Relaxed surfaces of SnCo4Fe5 (R-3m)

Miller indices refer to the conventional cell with roughly a = 4.1 Å, c = 25.1 Å. A slab's termination, or an adsorbate's site, needn't be the most stable one. Unless it was free, the lattice is the bulk crystal's, which may come from another functional.

A (0001) slab (8 Co, 10 Fe and 2 Sn atoms, net moment 40.9 μB), relaxed in r2SCAN with the first 8 atoms held:
20
Lattice="4.0833 0 0 -2.0417 3.5363 0 0 0 30.1033" pbc="T T F"
Co 0 0 11.949
Fe 0 2.358 12.809
Co 2.042 1.179 13.587
Sn 0 0 14.564
Co 0 2.358 15.54
Fe 2.042 1.179 16.319
Co 0 0 17.178
Fe 0 2.358 17.953
Co 0 0 7.222
Fe 0 2.358 7.992
Co 2.042 1.179 8.695
Fe 0 0 9.518
Fe 0 2.358 10.357
Fe 2.042 1.179 11.164
Fe 2.042 1.179 18.761
Fe 0 0 19.573
Co 0 2.358 20.345
Fe 2.042 1.179 21.254
Co 0 0 21.896
Sn 0 2.358 23.01

A (0001) slab (16 Co, 20 Fe and 4 Sn atoms, net moment 82.1 μB), relaxed in r2SCAN:
40
Lattice="4.0833 0 0 0 7.0725 0 0 0 31.0796" pbc="T T F"
Sn 0 0.012 7.101
Co 0 2.407 8.214
Co 2.042 5.827 8.179
Fe 2.042 1.163 8.872
Fe 0 4.736 8.956
Co 2.042 3.521 9.659
Co 0 0.008 9.77
Fe 0 2.363 10.514
Fe 2.042 5.884 10.522
Fe 2.042 1.176 11.335
Fe 0 4.712 11.349
Fe 2.042 3.529 12.135
Fe 0 0.005 12.164
Co 0 2.361 12.924
Co 2.042 5.888 12.927
Fe 2.042 1.178 13.782
Fe 0 4.715 13.794
Co 0 -0.001 14.574
Co 2.042 3.537 14.559
Sn 0 2.359 15.537
Sn 2.042 5.892 15.542
Co 2.042 1.179 16.505
Co 0 4.715 16.521
Fe 0 0 17.298
Fe 2.042 3.536 17.286
Co 0 2.363 18.153
Co 2.042 5.89 18.155
Fe 2.042 1.174 18.916
Fe 0 4.722 18.944
Fe 0 0.002 19.745
Fe 2.042 3.539 19.731
Fe 0 2.367 20.557
Fe 2.042 5.888 20.566
Co 2.042 1.17 21.309
Co 0 4.73 21.421
Fe 2.042 3.516 22.124
Fe 0 0.016 22.207
Co 0 2.424 22.901
Co 2.042 5.845 22.865
Sn 2.042 1.167 23.979

A (11-20) slab (24 Co, 30 Fe and 6 Sn atoms, net moment 124.7 μB), relaxed in r2SCAN:
60
Lattice="7.0725 0 0 2.3575 8.3998 0 0 0 24.4883" pbc="T T F"
Sn 0 0 6.742
Co 2.383 0.993 7.131
Fe 4.715 4.2 7.115
Co 7.047 7.407 7.131
Fe 4.723 1.712 7.21
Fe 2.344 3.386 7.217
Fe 7.086 5.014 7.217
Fe 4.707 6.688 7.21
Co 7.077 2.607 7.259
Co 2.353 5.793 7.259
Co 5.941 0.925 9.126
Co 3.489 7.475 9.126
Sn 3.536 0 9.173
Fe 1.192 1.705 9.16
Co 3.554 2.617 9.187
Fe 5.904 3.373 9.192
Fe 1.179 4.2 9.203
Fe 3.526 5.027 9.192
Co 5.876 5.783 9.187
Fe 8.238 6.694 9.16
Sn 0 0 11.222
Co 2.367 0.977 11.223
Fe 4.735 1.74 11.214
Co 7.082 2.612 11.228
Fe 2.362 3.384 11.232
Fe 4.715 4.2 11.228
Fe 7.068 5.016 11.232
Co 2.348 5.788 11.228
Fe 4.695 6.659 11.214
Co 7.063 7.423 11.223
Sn 3.536 0 13.266
Co 5.904 0.977 13.265
Fe 1.199 1.74 13.274
Co 3.546 2.612 13.26
Fe 5.898 3.384 13.256
Fe 1.179 4.2 13.261
Fe 3.532 5.016 13.256
Co 5.884 5.788 13.26
Fe 8.231 6.659 13.274
Co 3.527 7.423 13.265
Sn 0 0 15.316
Fe 4.728 1.705 15.328
Co 7.09 2.617 15.301
Fe 2.367 3.373 15.297
Fe 4.715 4.2 15.286
Fe 7.063 5.027 15.297
Co 2.34 5.783 15.301
Fe 4.702 6.694 15.328
Co 2.405 0.925 15.362
Co 7.025 7.475 15.362
Co 3.541 2.607 17.229
Co 5.889 5.793 17.229
Fe 1.186 1.712 17.279
Fe 5.88 3.386 17.271
Fe 3.55 5.014 17.271
Fe 8.244 6.688 17.279
Co 5.919 0.993 17.357
Fe 1.179 4.2 17.373
Co 3.511 7.407 17.357
Sn 3.536 0 17.747

A (1 0 -1 10) slab (20 Co, 25 Fe and 5 Sn atoms, net moment 104.2 μB), relaxed in r2SCAN:
50
Lattice="4.0833 0 0 0 14.4742 0 0 0 22.7107" pbc="T T F"
Sn 2.042 8.715 6.883
Fe 0 1.601 7.204
Co 0 10.248 7.232
Fe 2.042 0.152 7.287
Fe 2.042 3.077 7.343
Fe 2.042 11.68 7.284
Co 0 13.236 7.25
Co 0 4.436 7.433
Fe 2.042 5.839 7.377
Co 0 7.177 7.391
Fe 0 0.159 9.235
Co 2.042 1.62 9.237
Co 2.042 13.198 9.187
Fe 0 3.018 9.317
Fe 0 5.887 9.348
Co 2.042 7.296 9.346
Fe 0 8.716 9.295
Co 2.042 10.084 9.31
Sn 0 11.653 9.306
Fe 2.042 4.448 9.355
Co 0 1.601 11.268
Fe 2.042 3.034 11.348
Co 0 4.493 11.312
Fe 2.042 8.726 11.337
Sn 2.042 0.075 11.355
Fe 2.042 5.898 11.374
Fe 0 7.312 11.355
Co 0 10.131 11.398
Fe 2.042 11.59 11.362
Co 0 13.023 11.443
Sn 0 2.971 13.404
Co 2.042 4.539 13.401
Fe 0 5.907 13.416
Co 2.042 7.328 13.365
Fe 0 8.737 13.363
Fe 2.042 10.175 13.356
Fe 0 11.605 13.394
Co 2.042 1.426 13.523
Co 2.042 13.003 13.473
Fe 0 14.465 13.476
Co 0 7.446 15.32
Fe 2.042 8.784 15.334
Co 0 10.187 15.278
Fe 2.042 2.944 15.427
Fe 2.042 11.547 15.367
Fe 2.042 14.472 15.423
Co 0 1.388 15.461
Co 0 4.376 15.478
Fe 0 13.023 15.507
Sn 2.042 5.909 15.828

A (10-17) slab (20 Co, 25 Fe and 5 Sn atoms, net moment 103.3 μB), relaxed in r2SCAN with the first 18 atoms held:
50
Lattice="4.0833 0 0 -2.0417 11.7746 0 0 0 26.6208" pbc="T T F"
Co 0 8.341 11.081
Fe 2.042 9.722 11.376
Co 0 11.162 11.615
Fe 0 0.766 11.913
Fe 2.042 2.17 12.185
Fe 0 3.574 12.458
Co 2.042 4.953 12.756
Fe 0 6.392 12.995
Co 2.042 7.774 13.29
Sn 0 9.296 13.447
Co 2.042 10.819 13.604
Fe 2.042 0.426 13.899
Co 0 1.865 14.137
Fe 2.042 3.244 14.435
Fe 0 4.648 14.708
Fe 2.042 6.053 14.981
Co 0 7.431 15.279
Fe 2.042 8.87 15.518
Fe 0 8.955 7.353
Fe 2.042 10.576 7.504
Co 2.042 0.054 7.828
Fe 0 1.472 8.027
Sn 0 4.35 8.04
Co 2.042 2.757 8.277
Co 2.042 5.794 8.621
Fe 0 7.129 8.961
Co 2.042 8.694 8.996
Fe 0 10.055 9.409
Fe 2.042 11.485 9.687
Fe 2.042 1.129 9.962
Co 0 2.517 10.223
Fe 2.042 3.931 10.423
Co 0 5.255 10.703
Sn 2.042 6.816 10.92
Co 0 10.257 15.822
Sn 0 0.014 15.947
Co 2.042 1.551 16.209
Fe 0 2.891 16.457
Co 2.042 4.299 16.671
Fe 0 5.696 16.934
Fe 2.042 7.123 17.207
Fe 0 8.584 17.587
Co 2.042 9.91 17.744
Fe 0 11.386 17.969
Co 0 1.017 18.235
Co 0 4.04 18.605
Sn 2.042 2.45 18.843
Fe 2.042 5.349 18.855
Co 0 6.724 19.062
Fe 2.042 8.101 19.319
